Relaxed structures: Fm-3m Li2S(110) on F-43m AlP(110)

2 cells of Li2S(110) on 2 of AlP(110), with [1-12] along [1-1-2]; the film is strained by −3.5% and −3.5% in the plane and +1.6% along its normal. The learned potential PET-MAD placed the film on the substrate, for up to three pairs of terminations. DFT then relaxed up to 6 Å on each side of the interface, with the rest of the substrate held and the rest of the film rigid, and the same atoms of each slab alone.

The interface (20 Al, 36 Li, 20 P and 18 S atoms), relaxed in r2SCAN+rVV10:
94
Lattice="3.8633 5.4636 0 -3.8633 5.4636 0 0 0 50.4" pbc="T T F"
P -0.005 1.223 7.325
P -0.005 6.686 7.325
Al -1.936 7.79 7.933
Al 1.927 7.79 7.933
Al -0.001 0.003 9.348
Al -0.001 5.466 9.348
P -1.934 4.099 9.442
P 1.93 4.099 9.442
P 0 1.342 11.341
P 0 6.806 11.341
Al -1.93 8.181 11.38
Al 1.933 8.181 11.38
Al 0 0 13.287
P -1.932 4.098 13.287
P 1.932 4.098 13.287
Al 0 5.464 13.287
P 0 1.366 15.219
Al -1.932 2.732 15.219
Al 1.932 2.732 15.219
P 0 6.83 15.219
Al 0 0 17.151
P -1.932 4.098 17.151
P 1.932 4.098 17.151
Al 0 5.464 17.151
P 0 1.366 19.082
Al -1.932 2.732 19.082
Al 1.932 2.732 19.082
P 0 6.83 19.082
Al 0 0 21.012
P -1.932 4.1 21.007
P 1.931 4.099 21.007
Al 0 5.464 21.012
P 0 1.376 22.948
Al -1.932 2.734 22.932
Al 1.931 2.734 22.931
P 0 6.84 22.948
Al -0.001 5.36 24.776
Al -0.001 10.823 24.776
P -1.933 4.033 24.875
P 1.93 4.033 24.875
Li -1.933 7.866 26.713
Li 1.93 7.866 26.713
S -0.001 0.961 26.899
S -0.001 6.425 26.899
Li -1.933 5.069 27.044
Li 1.93 5.068 27.044
Li -0.002 2.286 28.925
Li -0.002 7.749 28.925
S -1.934 3.651 28.957
S 1.93 3.651 28.957
Li -0.002 5.029 28.958
Li -0.002 10.492 28.958
S -0.002 0.927 30.972
Li -1.934 5.002 30.975
Li 1.93 5.002 30.975
S -0.002 6.391 30.972
Li -1.934 7.777 30.972
Li 1.929 7.777 30.973
Li -0.002 2.273 33.013
S -1.934 3.658 33.013
S 1.93 3.658 33.013
Li -0.002 5.043 33.013
Li -0.002 7.736 33.013
Li -0.002 10.507 33.013
S -0.002 0.926 35.045
Li -1.934 5.004 35.045
Li 1.929 5.004 35.045
S -0.002 6.39 35.045
Li -1.934 7.775 35.045
Li 1.93 7.775 35.045
Li -0.002 2.273 37.077
S -1.934 3.658 37.077
S 1.93 3.658 37.077
Li -0.002 5.043 37.077
Li -0.002 7.736 37.077
Li -0.002 10.507 37.077
S -0.001 0.927 39.082
Li -1.933 5.006 39.097
Li 1.931 5.006 39.097
S -0.001 6.39 39.082
Li -1.934 7.775 39.097
Li 1.93 7.775 39.097
Li -0.002 2.256 41.118
S -1.933 3.659 41.148
S 1.93 3.659 41.148
Li -0.002 5.063 41.117
Li -0.002 7.719 41.118
Li -0.002 10.526 41.117
S 0.001 0.927 43.139
Li -1.932 5.131 43.065
Li 1.932 5.13 43.065
S 0.001 6.391 43.139
Li -1.932 7.647 43.059
Li 1.931 7.647 43.059

The strained slab of Fm-3m Li2S(110) alone (36 Li and 18 S atoms), relaxed in r2SCAN+rVV10:
54
Lattice="3.8633 5.4636 0 -3.8633 5.4636 0 0 0 30.24" pbc="T T F"
S 0 0.926 7.026
S 0 6.39 7.026
Li -1.933 5.13 7.1
Li 1.931 5.13 7.1
Li -1.933 7.647 7.105
Li 1.93 7.647 7.105
Li -0.002 2.255 9.048
S -1.934 3.658 9.017
S 1.929 3.658 9.017
Li -0.003 5.062 9.047
Li -0.002 7.719 9.048
Li -0.003 10.525 9.047
S -0.003 0.926 11.083
Li -1.934 5.005 11.067
Li 1.929 5.005 11.067
S -0.003 6.389 11.083
Li -1.935 7.774 11.068
Li 1.928 7.774 11.068
Li -0.004 2.272 13.088
S -1.935 3.657 13.088
S 1.928 3.657 13.088
Li -0.004 5.043 13.088
Li -0.004 7.735 13.088
Li -0.003 10.506 13.088
S -0.004 0.925 15.12
Li -1.936 5.004 15.12
Li 1.928 5.004 15.12
S -0.004 6.389 15.12
Li -1.935 7.774 15.12
Li 1.928 7.774 15.12
Li -0.004 2.272 17.152
S -1.935 3.657 17.152
S 1.928 3.657 17.152
Li -0.004 5.043 17.152
Li -0.004 7.735 17.152
Li -0.003 10.506 17.152
S -0.003 0.926 19.157
Li -1.934 5.005 19.172
Li 1.929 5.005 19.172
S -0.003 6.389 19.157
Li -1.935 7.774 19.172
Li 1.928 7.774 19.172
Li -0.003 2.255 21.193
S -1.935 3.658 21.223
S 1.929 3.658 21.223
Li -0.003 5.062 21.192
Li -0.003 7.719 21.193
Li -0.004 10.525 21.192
Li -1.933 5.13 23.14
Li 1.93 5.13 23.14
Li -1.933 7.647 23.134
Li 1.93 7.647 23.134
S -0.001 0.926 23.214
S -0.001 6.39 23.214
